Relaxed point defects in Ga4SnC4 (P63mc)

Each is one defect in a periodic cell, named by the atoms that it adds and removes. Nearby atoms may have rearranged, and its site needn't be the most stable one. Unless it was free, the lattice is the bulk crystal's, which may come from another functional.

One interstitial C atom (C57Ga56Sn14, charge +2), loosely relaxed in r2SCAN:
127
Lattice="1.7089 8.8795 0 8.5443 2.9598 0 3.4177 0 -23.3886" pbc="T T T"
Ga 11.231 4.311 -21.61
Ga 11.893 10.875 -21.515
Ga 7.014 1.87 -21.359
Ga 5.118 4.961 -21.371
Ga 6.997 7.882 -21.357
Ga 8.451 4.981 -21.31
Ga 10.363 7.821 -21.35
C 8.523 3.009 -20.957
C 10.228 5.854 -20.953
C 8.703 8.813 -20.962
C 12.013 8.925 -20.988
C 6.774 5.961 -20.93
C 5.264 2.988 -20.767
C 4.671 1.794 -20.7
C 4.242 0.565 -20.525
Sn 12.012 8.921 -18.762
Sn 8.595 2.987 -18.744
Sn 10.32 5.924 -18.732
Sn 6.881 5.955 -18.706
Sn 8.617 8.882 -18.735
Sn 5.25 8.958 -18.474
Sn 5.215 3.026 -18.45
C 8.598 4.949 -17.957
C 10.333 7.904 -17.973
C 12.03 10.89 -17.984
C 6.935 1.962 -17.913
C 5.171 5.028 -17.899
C 6.95 7.897 -17.88
C 3.467 2.056 -17.815
Ga 8.585 4.945 -15.986
Ga 10.303 7.903 -16.001
Ga 11.996 10.863 -15.989
Ga 3.436 2.032 -15.869
Ga 6.929 1.958 -15.943
Ga 5.175 5.001 -15.93
Ga 6.942 7.88 -15.924
C 5.189 2.995 -14.978
C 8.601 2.972 -14.994
C 6.887 5.931 -14.97
C 3.447 5.951 -14.99
C 10.265 5.956 -14.97
C 5.161 8.885 -14.991
C 8.61 8.89 -14.972
Ga 10.257 3.942 -13.952
Ga 6.857 3.964 -13.953
Ga 6.874 9.885 -13.96
Ga 3.438 3.998 -13.949
Ga 8.604 6.907 -13.937
Ga 5.145 6.954 -13.948
Ga 10.293 9.863 -13.945
C 3.436 3.963 -11.986
C 6.854 3.959 -11.983
C 10.269 3.96 -11.986
C 5.143 6.921 -11.983
C 8.561 6.919 -11.972
C 6.853 9.88 -11.993
C 10.271 9.878 -11.978
Ga 5.148 2.969 -11.673
Ga 8.564 2.968 -11.665
Ga 3.441 5.931 -11.651
Ga 6.856 5.929 -11.675
Ga 10.277 5.928 -11.662
Ga 5.148 8.893 -11.669
Ga 8.565 8.89 -11.665
Ga 1.706 0.98 -9.619
Ga 3.418 3.942 -9.611
Ga 6.835 3.944 -9.618
Ga 5.128 6.902 -9.619
Ga 8.541 6.902 -9.623
Ga 6.835 9.863 -9.609
Ga 10.25 9.863 -9.613
C 5.131 2.952 -9.27
C 8.547 2.952 -9.267
C 3.422 5.912 -9.27
C 6.838 5.912 -9.267
C 10.257 5.91 -9.279
C 5.13 8.871 -9.273
C 8.548 8.871 -9.268
Sn 1.692 2.945 -7.088
Sn 5.108 2.947 -7.076
Sn 8.529 2.948 -7.075
Sn 3.401 5.908 -7.078
Sn 6.818 5.905 -7.077
Sn 5.107 8.863 -7.081
Sn 8.532 8.864 -7.074
C 1.69 0.978 -6.285
C 3.39 3.938 -6.291
C 6.812 3.932 -6.284
C 5.105 6.895 -6.275
C 8.525 6.887 -6.294
C 6.812 9.851 -6.292
C 10.233 9.856 -6.285
Ga 3.381 3.894 -4.357
Ga 6.8 3.953 -4.352
Ga 8.513 6.891 -4.359
Ga 6.741 9.837 -4.364
Ga 1.665 0.952 -4.348
Ga 5.085 6.877 -4.337
Ga 10.24 9.822 -4.35
C 1.658 2.921 -3.28
C 5.037 2.933 -3.326
C 8.518 2.923 -3.306
C 3.362 5.904 -3.282
C 6.791 5.876 -3.306
C 8.513 8.804 -3.335
C 5.08 8.859 -3.288
Ga 6.815 7.864 -2.357
Ga 8.456 10.783 -2.441
Ga 3.366 1.944 -2.305
Ga 1.674 4.882 -2.324
Ga 5.071 4.899 -2.348
Ga 8.487 4.877 -2.338
Ga 3.388 7.862 -2.309
C 8.408 10.763 -0.484
C 6.769 7.854 -0.361
C 3.335 1.939 -0.271
C 1.64 4.871 -0.296
C 5.057 4.902 -0.349
C 8.447 4.858 -0.31
C 3.342 7.853 -0.264
Ga 10.112 11.707 -0.179
Ga 1.597 2.892 -0.095
Ga 5.05 2.947 -0.105
Ga 3.35 5.872 -0.056
Ga 6.741 5.915 -0.125
Ga 8.469 8.83 -0.106
Ga 5.081 8.84 -0.038

One interstitial C atom (C57Ga56Sn14, charge +4), loosely relaxed in r2SCAN:
127
Lattice="1.7089 8.8795 0 8.5443 2.9598 0 3.4177 0 -23.3886" pbc="T T T"
Ga 7.087 2.094 -21.468
Ga 11.729 5.099 -21.459
Ga 6.822 7.609 -21.463
Ga 5.096 4.954 -21.42
Ga 10.275 7.92 -21.406
Ga 11.931 10.797 -21.424
Ga 8.545 4.93 -21.316
C 3.825 0.272 -20.862
C 5.16 2.48 -20.857
C 8.702 3.01 -20.884
C 6.799 5.749 -20.889
C 10.121 6.043 -20.889
C 11.962 8.876 -20.917
C 8.131 9.075 -20.876
C 5.118 0.991 -20.827
Sn 8.553 2.961 -18.664
Sn 6.831 5.896 -18.667
Sn 10.235 5.925 -18.667
Sn 11.956 8.873 -18.684
Sn 5.127 2.936 -18.594
Sn 5.137 8.885 -18.595
Sn 8.528 8.876 -18.609
C 3.4 1.979 -17.904
C 6.853 1.967 -17.902
C 5.117 4.922 -17.939
C 8.545 4.925 -17.909
C 6.835 7.866 -17.905
C 10.257 7.892 -17.934
C 11.968 10.838 -17.938
Ga 3.407 1.981 -15.924
Ga 6.86 1.971 -15.923
Ga 5.126 4.922 -15.946
Ga 8.549 4.928 -15.939
Ga 6.839 7.872 -15.925
Ga 10.254 7.897 -15.946
Ga 11.976 10.844 -15.947
C 5.127 2.96 -14.984
C 8.554 2.954 -14.979
C 3.418 5.922 -14.994
C 6.824 5.911 -14.981
C 10.25 5.93 -14.978
C 5.122 8.88 -14.986
C 8.546 8.873 -14.984
Ga 10.245 3.942 -13.934
Ga 3.407 3.958 -13.936
Ga 6.821 3.954 -13.937
Ga 5.118 6.902 -13.934
Ga 8.55 6.91 -13.935
Ga 6.826 9.869 -13.944
Ga 10.256 9.871 -13.934
C 3.417 3.957 -11.969
C 6.834 3.954 -11.971
C 10.253 3.956 -11.969
C 5.125 6.915 -11.968
C 8.543 6.915 -11.969
C 6.835 9.875 -11.976
C 10.253 9.875 -11.968
Ga 5.13 2.965 -11.667
Ga 8.548 2.966 -11.664
Ga 3.422 5.925 -11.657
Ga 6.839 5.925 -11.664
Ga 10.258 5.926 -11.663
Ga 5.132 8.886 -11.664
Ga 8.548 8.886 -11.665
Ga 1.705 0.988 -9.611
Ga 3.414 3.947 -9.607
Ga 6.832 3.947 -9.608
Ga 5.123 6.908 -9.607
Ga 8.541 6.907 -9.611
Ga 6.831 9.868 -9.612
Ga 10.25 9.868 -9.61
C 5.129 2.958 -9.251
C 8.547 2.957 -9.25
C 10.255 5.917 -9.25
C 5.128 8.878 -9.251
C 8.546 8.878 -9.257
C 3.42 5.917 -9.249
C 6.838 5.917 -9.25
Sn 1.712 2.963 -7.069
Sn 5.132 2.965 -7.07
Sn 8.551 2.964 -7.069
Sn 3.422 5.923 -7.069
Sn 6.84 5.926 -7.069
Sn 5.129 8.887 -7.07
Sn 8.548 8.884 -7.078
C 1.709 0.995 -6.254
C 3.419 3.952 -6.263
C 6.838 3.955 -6.264
C 5.126 6.916 -6.265
C 8.546 6.918 -6.265
C 6.838 9.872 -6.268
C 10.252 9.873 -6.268
Ga 5.167 6.953 -4.35
Ga 10.269 9.836 -4.35
Ga 6.859 9.909 -4.352
Ga 1.708 0.994 -4.331
Ga 6.849 3.905 -4.348
Ga 3.368 3.962 -4.346
Ga 8.508 6.908 -4.347
C 5.156 2.929 -3.242
C 1.713 2.95 -3.229
C 8.544 2.972 -3.226
C 3.372 5.904 -3.241
C 6.847 5.964 -3.248
C 5.113 8.875 -3.229
C 8.548 8.887 -3.219
Ga 5.135 4.937 -2.404
Ga 3.443 1.972 -2.339
Ga 1.685 4.9 -2.318
Ga 8.538 4.943 -2.335
Ga 3.42 7.871 -2.337
Ga 6.831 7.939 -2.319
Ga 8.599 10.836 -2.317
C 5.129 4.931 -0.381
C 3.443 1.978 -0.282
C 8.521 4.943 -0.277
C 3.414 7.86 -0.282
C 6.818 7.913 -0.254
Ga 5.167 2.992 -0.19
C 1.696 4.895 -0.244
Ga 3.419 5.861 -0.178
Ga 6.782 5.944 -0.177
C 8.575 10.85 -0.242
Ga 0.025 0.018 -0.095
Ga 1.707 2.917 -0.109
Ga 5.088 8.889 -0.094
Ga 8.537 8.873 -0.078

One interstitial C atom (C57Ga56Sn14, charge -2), loosely relaxed in r2SCAN:
127
Lattice="1.7089 8.8795 0 8.5443 2.9598 0 3.4177 0 -23.3886" pbc="T T T"
Ga 8.554 8.868 -23.353
Ga 5.133 2.947 -23.338
Ga 8.549 2.943 -23.346
Ga 6.842 5.905 -23.342
Ga 10.264 5.903 -23.346
Ga 5.133 8.869 -23.338
Ga 11.973 8.863 -23.344
Ga 6.845 1.965 -21.258
Ga 5.142 4.917 -21.256
Ga 8.558 4.923 -21.303
Ga 11.985 4.926 -21.254
Ga 6.856 7.884 -21.304
Ga 10.267 7.882 -21.298
Ga 11.977 10.842 -21.299
C 8.556 2.955 -20.971
C 6.848 5.917 -20.98
C 10.259 5.913 -20.974
C 5.139 8.867 -20.982
C 8.555 8.871 -20.961
C 11.966 8.873 -20.973
C 5.139 2.953 -20.911
Sn 6.838 5.928 -18.751
Sn 5.138 8.853 -18.754
Sn 5.126 2.955 -18.65
Sn 8.557 2.961 -18.746
Sn 10.238 5.906 -18.749
Sn 8.557 8.861 -18.733
Sn 11.953 8.881 -18.749
C 3.385 1.93 -18.007
C 6.879 1.945 -17.961
C 8.528 4.924 -17.963
C 5.134 4.973 -18.002
C 6.851 7.888 -17.951
C 10.27 7.867 -17.956
C 11.974 10.851 -17.97
Ga 6.994 1.89 -15.996
Ga 3.287 2.007 -16.032
Ga 8.471 4.921 -15.981
Ga 4.991 5.017 -16.028
Ga 6.857 7.893 -15.969
Ga 10.255 7.852 -15.976
Ga 11.995 10.904 -15.99
C 4.526 3.286 -15.214
C 8.698 3.001 -14.984
C 6.764 5.892 -14.985
C 10.102 5.873 -14.988
C 8.629 8.723 -14.969
C 5.211 8.897 -14.983
C 11.883 9.032 -14.999
C 5.727 2.631 -14.711
Ga 10.334 3.955 -13.986
Ga 8.529 6.847 -13.969
Ga 5.114 6.891 -14
Ga 10.27 9.9 -13.98
Ga 6.991 3.915 -13.922
Ga 3.262 4.02 -13.939
Ga 6.973 9.758 -13.927
C 10.288 3.941 -11.972
C 5.137 6.899 -11.988
C 8.559 6.894 -11.954
C 10.266 9.872 -11.971
C 3.423 3.949 -11.945
C 6.879 3.962 -11.901
C 6.854 9.828 -11.903
Ga 5.163 2.943 -11.817
Ga 8.589 2.957 -11.652
Ga 3.437 5.925 -11.669
Ga 6.847 5.925 -11.674
Ga 10.266 5.9 -11.652
Ga 5.15 8.86 -11.684
Ga 8.584 8.859 -11.654
Ga 1.732 0.974 -9.58
Ga 3.442 3.93 -9.631
Ga 6.842 3.938 -9.637
Ga 5.139 6.901 -9.578
Ga 8.548 6.891 -9.59
Ga 6.847 9.86 -9.637
Ga 10.264 9.859 -9.579
C 5.147 2.945 -9.226
C 8.565 2.95 -9.221
C 3.436 5.905 -9.231
C 6.848 5.906 -9.209
C 10.272 5.907 -9.227
C 5.149 8.866 -9.208
C 8.564 8.864 -9.22
Sn 1.728 2.959 -7.037
Sn 5.146 2.955 -7.05
Sn 8.563 2.961 -7.035
Sn 3.436 5.916 -7.037
Sn 6.854 5.915 -7.029
Sn 5.147 8.877 -7.028
Sn 8.562 8.878 -7.035
C 1.724 0.989 -6.233
C 3.434 3.946 -6.24
C 6.848 3.944 -6.235
C 5.14 6.905 -6.23
C 8.56 6.907 -6.233
C 6.852 9.868 -6.234
C 10.269 9.868 -6.238
Ga 1.718 0.985 -4.291
Ga 3.429 3.945 -4.296
Ga 6.843 3.94 -4.292
Ga 5.137 6.9 -4.288
Ga 8.557 6.902 -4.29
Ga 6.845 9.865 -4.292
Ga 10.262 9.862 -4.293
C 1.725 2.953 -3.281
C 5.137 2.951 -3.278
C 8.557 2.952 -3.276
C 3.428 5.911 -3.278
C 6.85 5.91 -3.279
C 5.141 8.873 -3.28
C 8.559 8.872 -3.279
Ga 3.433 1.964 -2.266
Ga 1.73 4.921 -2.265
Ga 5.144 4.916 -2.267
Ga 8.566 4.923 -2.266
Ga 3.436 7.881 -2.267
Ga 6.856 7.881 -2.269
Ga 8.565 10.841 -2.266
C 3.428 1.957 -0.291
C 1.723 4.914 -0.291
C 5.14 4.915 -0.297
C 8.56 4.917 -0.292
C 3.431 7.877 -0.297
C 6.849 7.875 -0.297
C 8.557 10.834 -0.296

One interstitial C atom (C57Ga56Sn14, charge -4), loosely relaxed in r2SCAN:
127
Lattice="1.7089 8.8795 0 8.5443 2.9598 0 3.4177 0 -23.3886" pbc="T T T"
Ga 5.11 2.988 -23.359
Ga 8.526 2.989 -23.308
Ga 11.936 2.986 -23.316
Ga 6.809 5.952 -23.319
Ga 10.235 5.952 -23.348
Ga 8.527 8.904 -23.326
Ga 11.943 8.912 -23.333
Ga 6.819 2.004 -21.279
Ga 5.114 4.963 -21.282
Ga 8.543 4.992 -21.303
Ga 11.965 4.983 -21.319
Ga 6.837 7.936 -21.285
Ga 10.265 7.933 -21.265
Ga 11.956 10.883 -21.257
C 5.115 3 -20.95
C 8.525 3.013 -21.033
C 6.815 5.963 -21.009
C 10.256 5.961 -20.978
C 5.118 8.933 -21.037
C 8.547 8.914 -20.969
C 11.962 8.919 -20.935
Sn 8.499 3.063 -18.817
Sn 6.789 5.985 -18.777
Sn 5.116 8.974 -18.806
Sn 5.101 3 -18.703
Sn 10.288 5.952 -18.742
Sn 8.552 8.898 -18.721
Sn 11.979 8.918 -18.666
C 8.528 5.048 -18.068
C 6.788 7.959 -18.071
C 11.932 10.961 -18.142
C 6.851 2.01 -18.04
C 10.275 7.908 -17.955
C 3.425 1.998 -17.887
C 5.158 4.955 -17.891
Ga 11.757 11.105 -16.194
Ga 6.966 1.98 -16.078
Ga 8.351 5.153 -16.086
Ga 6.747 8.001 -16.074
Ga 10.367 7.662 -15.987
Ga 3.584 1.784 -15.866
Ga 5.293 4.799 -15.842
C 8.356 3.42 -15.281
C 8.485 8.815 -15.271
C 4.879 8.755 -15.164
C 6.804 6.196 -15.146
C 5.226 2.791 -14.94
C 10.226 5.896 -14.947
C 3.63 5.388 -14.795
Ga 10.705 9.705 -14.658
Ga 10.107 3.958 -14.151
Ga 5.071 6.906 -14.151
Ga 8.497 6.926 -14.059
Ga 3.503 3.679 -13.881
Ga 7.143 3.367 -13.732
Ga 7.738 9.938 -13.734
C 9.779 10.321 -13.101
C 10.241 3.901 -12.083
C 5.072 6.88 -12.059
C 8.504 6.844 -12.019
Ga 5.133 8.864 -11.951
C 3.382 3.849 -11.858
Ga 6.777 5.886 -11.852
C 6.858 9.797 -11.901
C 6.811 3.929 -11.827
Ga 3.379 5.848 -11.814
C 10.172 9.771 -11.756
Ga 10.198 5.848 -11.748
Ga 5.114 2.899 -11.581
Ga 8.595 2.927 -11.638
Ga 8.509 8.722 -11.426
Ga 5.063 6.915 -9.663
Ga 1.675 0.973 -9.559
Ga 3.352 3.942 -9.636
Ga 6.802 3.964 -9.595
Ga 6.762 9.839 -9.585
Ga 10.2 9.911 -9.597
Ga 8.479 6.845 -9.523
C 5.085 2.949 -9.198
C 3.362 5.922 -9.227
C 6.762 5.922 -9.176
C 10.208 5.902 -9.184
C 5.073 8.865 -9.189
C 8.498 8.853 -9.167
C 8.502 2.986 -9.127
Sn 3.38 5.94 -7.055
Sn 1.676 2.97 -7.005
Sn 5.09 2.973 -7.032
Sn 8.509 2.99 -6.974
Sn 6.78 5.938 -7.007
Sn 5.084 8.885 -7.016
Sn 8.502 8.885 -7.003
C 1.683 1.01 -6.181
C 3.382 3.975 -6.227
C 6.781 3.969 -6.192
C 5.071 6.924 -6.201
C 8.5 6.916 -6.202
C 6.79 9.886 -6.215
C 10.214 9.88 -6.216
Ga 1.694 1.022 -4.253
Ga 3.384 3.98 -4.288
Ga 6.793 3.972 -4.26
Ga 5.085 6.931 -4.269
Ga 8.505 6.933 -4.266
Ga 6.794 9.893 -4.278
Ga 10.223 9.886 -4.28
C 1.687 2.994 -3.254
C 5.082 2.983 -3.257
C 8.514 2.981 -3.259
C 3.386 5.946 -3.26
C 6.801 5.942 -3.251
C 5.105 8.901 -3.253
C 8.513 8.899 -3.266
Ga 3.409 2.005 -2.253
Ga 1.686 4.954 -2.26
Ga 5.094 4.952 -2.253
Ga 8.517 4.954 -2.263
Ga 3.39 7.915 -2.256
Ga 6.811 7.918 -2.255
Ga 8.523 10.868 -2.262
C 3.402 1.995 -0.284
C 1.69 4.958 -0.289
C 5.109 4.962 -0.288
C 8.53 4.959 -0.297
C 3.402 7.92 -0.292
C 6.823 7.92 -0.283
C 8.525 10.875 -0.298

One interstitial C atom (C57Ga56Sn14, charge +3, atomic moments summing to 0.6 μB), loosely relaxed in r2SCAN:
127
Lattice="1.7089 8.8795 0 8.5443 2.9598 0 3.4177 0 -23.3886" pbc="T T T"
Ga 7.088 2.088 -21.454
Ga 6.816 7.6 -21.458
Ga 5.073 4.869 -21.405
Ga 11.73 5.108 -21.445
Ga 10.216 7.97 -21.386
Ga 12.03 10.846 -21.405
Ga 8.543 4.927 -21.318
C 8.72 2.999 -20.887
C 6.777 5.729 -20.893
C 10.115 6.062 -20.887
C 11.963 8.887 -20.93
C 5.493 9.129 -20.859
C 8.148 9.053 -20.869
C 5.11 0.98 -20.81
C 5.157 2.491 -20.84
Sn 8.559 2.956 -18.662
Sn 6.828 5.888 -18.668
Sn 10.235 5.927 -18.661
Sn 11.959 8.872 -18.688
Sn 5.129 2.931 -18.611
Sn 5.136 8.883 -18.619
Sn 8.528 8.871 -18.627
C 3.402 1.974 -17.9
C 6.855 1.964 -17.902
C 5.116 4.919 -17.928
C 8.545 4.922 -17.906
C 6.834 7.861 -17.908
C 10.26 7.893 -17.924
C 11.97 10.834 -17.926
Ga 3.408 1.978 -15.929
Ga 6.859 1.97 -15.93
Ga 5.127 4.923 -15.948
Ga 8.548 4.925 -15.939
Ga 6.839 7.871 -15.934
Ga 10.259 7.899 -15.946
Ga 11.979 10.842 -15.947
C 5.13 2.958 -14.977
C 8.558 2.954 -14.97
C 3.423 5.92 -14.979
C 6.829 5.909 -14.974
C 10.25 5.929 -14.972
C 5.126 8.877 -14.977
C 8.546 8.874 -14.977
Ga 10.246 3.945 -13.94
Ga 3.414 3.954 -13.941
Ga 6.825 3.95 -13.942
Ga 5.122 6.906 -13.94
Ga 8.547 6.909 -13.942
Ga 6.83 9.866 -13.948
Ga 10.256 9.868 -13.941
C 3.42 3.955 -11.972
C 6.838 3.954 -11.972
C 10.255 3.956 -11.971
C 5.128 6.915 -11.971
C 8.545 6.915 -11.972
C 6.837 9.875 -11.977
C 10.256 9.874 -11.972
Ga 5.133 2.964 -11.668
Ga 8.551 2.965 -11.663
Ga 3.425 5.924 -11.662
Ga 6.842 5.925 -11.665
Ga 10.259 5.926 -11.666
Ga 5.134 8.886 -11.664
Ga 8.551 8.885 -11.668
Ga 1.708 0.989 -9.61
Ga 3.416 3.947 -9.609
Ga 6.834 3.948 -9.609
Ga 5.124 6.908 -9.609
Ga 8.542 6.908 -9.61
Ga 6.834 9.867 -9.608
Ga 10.252 9.867 -9.609
C 5.131 2.957 -9.253
C 8.549 2.958 -9.255
C 3.422 5.916 -9.252
C 6.839 5.917 -9.254
C 10.257 5.918 -9.255
C 5.131 8.878 -9.255
C 8.549 8.877 -9.256
Sn 1.713 2.965 -7.071
Sn 5.132 2.966 -7.069
Sn 8.552 2.968 -7.071
Sn 3.422 5.925 -7.069
Sn 6.841 5.926 -7.07
Sn 5.13 8.889 -7.071
Sn 8.551 8.886 -7.073
C 1.71 0.997 -6.262
C 3.419 3.954 -6.265
C 6.838 3.956 -6.266
C 5.128 6.918 -6.268
C 8.547 6.917 -6.268
C 6.838 9.874 -6.269
C 10.255 9.878 -6.27
Ga 1.703 0.993 -4.335
Ga 3.401 3.946 -4.339
Ga 6.847 3.948 -4.341
Ga 5.126 6.937 -4.343
Ga 8.515 6.906 -4.344
Ga 6.86 9.901 -4.345
Ga 10.266 9.851 -4.345
C 5.133 2.944 -3.262
C 3.396 5.921 -3.263
C 6.846 5.938 -3.266
C 8.545 8.89 -3.263
C 1.709 2.948 -3.249
C 8.554 2.976 -3.247
C 5.104 8.878 -3.246
Ga 5.132 4.939 -2.382
Ga 3.43 1.965 -2.327
Ga 1.684 4.904 -2.332
Ga 8.548 4.939 -2.32
Ga 3.414 7.885 -2.319
Ga 6.824 7.936 -2.331
Ga 8.596 10.848 -2.326
C 5.125 4.934 -0.362
C 3.43 1.977 -0.282
C 1.689 4.912 -0.294
C 8.525 4.942 -0.276
C 3.409 7.867 -0.276
C 6.822 7.912 -0.292
C 8.562 10.85 -0.286
Ga 5.16 2.984 -0.176
Ga 3.405 5.865 -0.166
Ga 6.787 5.95 -0.159
Ga 1.704 2.938 -0.068
Ga 5.095 8.884 -0.055
Ga 8.532 8.88 -0.069
Ga 8.553 2.976 -0.049

One interstitial C atom (C57Ga56Sn14, charge -1, atomic moments summing to 0.7 μB), loosely relaxed in r2SCAN:
127
Lattice="1.7089 8.8795 0 8.5443 2.9598 0 3.4177 0 -23.3886" pbc="T T T"
Ga 5.126 2.946 -23.357
Ga 8.543 2.943 -23.36
Ga 6.834 5.905 -23.353
Ga 8.546 8.868 -23.363
Ga 11.966 8.864 -23.352
Ga 10.254 5.904 -23.348
Ga 5.127 8.869 -23.344
Ga 6.835 1.966 -21.267
Ga 5.13 4.914 -21.266
Ga 8.545 4.918 -21.303
Ga 11.976 4.927 -21.261
Ga 6.845 7.881 -21.305
Ga 10.255 7.884 -21.302
Ga 11.965 10.842 -21.301
C 8.544 2.952 -20.953
C 6.835 5.913 -20.969
C 10.246 5.913 -20.978
C 5.128 8.867 -20.98
C 8.543 8.872 -20.953
C 11.956 8.873 -20.969
C 5.129 2.952 -20.9
Sn 6.82 5.914 -18.753
Sn 10.224 5.9 -18.766
Sn 5.118 8.85 -18.765
Sn 11.94 8.874 -18.755
Sn 5.111 2.95 -18.652
Sn 8.539 2.95 -18.735
Sn 8.539 8.865 -18.737
C 3.367 1.927 -18.007
C 8.518 4.92 -17.959
C 5.111 4.962 -17.969
C 6.834 7.88 -17.959
C 10.252 7.862 -17.966
C 11.962 10.841 -17.961
C 6.853 1.943 -17.915
Ga 7.029 1.84 -15.958
Ga 3.274 1.961 -16.044
Ga 8.479 4.915 -15.99
Ga 5.011 5.056 -16.002
Ga 10.222 7.845 -16.002
Ga 6.845 7.868 -15.991
Ga 11.991 10.897 -15.991
C 4.556 3.236 -15.253
C 8.68 2.988 -14.985
C 6.771 5.886 -14.977
C 10.13 5.877 -14.98
C 8.624 8.727 -14.983
C 5.21 8.891 -14.982
C 11.893 9.016 -14.984
C 5.708 2.666 -14.68
Ga 10.333 3.952 -13.968
Ga 3.236 4.069 -13.984
Ga 8.536 6.848 -13.962
Ga 5.131 6.91 -13.967
Ga 10.304 9.896 -13.951
Ga 7.004 3.946 -13.905
Ga 6.961 9.717 -13.947
C 10.296 3.947 -11.972
C 3.437 3.956 -12.003
C 5.152 6.908 -11.973
C 8.572 6.903 -11.962
C 10.282 9.875 -11.963
C 6.891 3.966 -11.903
C 6.871 9.84 -11.941
Ga 5.17 2.954 -11.808
Ga 10.284 5.909 -11.651
Ga 5.162 8.873 -11.655
Ga 8.599 2.961 -11.627
Ga 3.454 5.925 -11.643
Ga 6.863 5.931 -11.643
Ga 8.595 8.867 -11.642
Ga 1.739 0.98 -9.571
Ga 3.455 3.933 -9.607
Ga 6.854 3.941 -9.63
Ga 5.153 6.905 -9.57
Ga 8.562 6.897 -9.581
Ga 6.863 9.868 -9.623
Ga 10.275 9.863 -9.571
C 5.159 2.949 -9.236
C 8.576 2.953 -9.224
C 3.449 5.907 -9.24
C 6.862 5.91 -9.216
C 10.286 5.913 -9.238
C 5.161 8.873 -9.225
C 8.575 8.869 -9.228
Sn 1.737 2.961 -7.035
Sn 5.153 2.956 -7.045
Sn 8.571 2.96 -7.032
Sn 3.443 5.919 -7.035
Sn 6.861 5.917 -7.028
Sn 5.154 8.878 -7.031
Sn 8.566 8.877 -7.033
C 1.731 0.991 -6.242
C 3.442 3.949 -6.246
C 6.855 3.945 -6.241
C 5.147 6.907 -6.24
C 8.568 6.907 -6.24
C 6.857 9.869 -6.24
C 10.273 9.867 -6.245
Ga 1.721 0.986 -4.294
Ga 3.43 3.946 -4.297
Ga 6.844 3.941 -4.294
Ga 5.137 6.901 -4.292
Ga 8.559 6.902 -4.292
Ga 6.844 9.864 -4.293
Ga 10.263 9.862 -4.296
C 1.725 2.954 -3.284
C 5.137 2.952 -3.282
C 8.557 2.953 -3.282
C 3.428 5.912 -3.283
C 6.848 5.911 -3.283
C 5.139 8.874 -3.284
C 8.558 8.872 -3.284
Ga 3.432 1.965 -2.269
Ga 1.726 4.923 -2.268
Ga 5.141 4.919 -2.269
Ga 8.563 4.922 -2.268
Ga 3.433 7.882 -2.269
Ga 6.853 7.88 -2.27
Ga 8.563 10.841 -2.268
C 3.421 1.957 -0.29
C 1.716 4.914 -0.29
C 5.132 4.914 -0.296
C 8.552 4.918 -0.292
C 3.424 7.876 -0.296
C 6.842 7.876 -0.296
C 8.55 10.835 -0.295
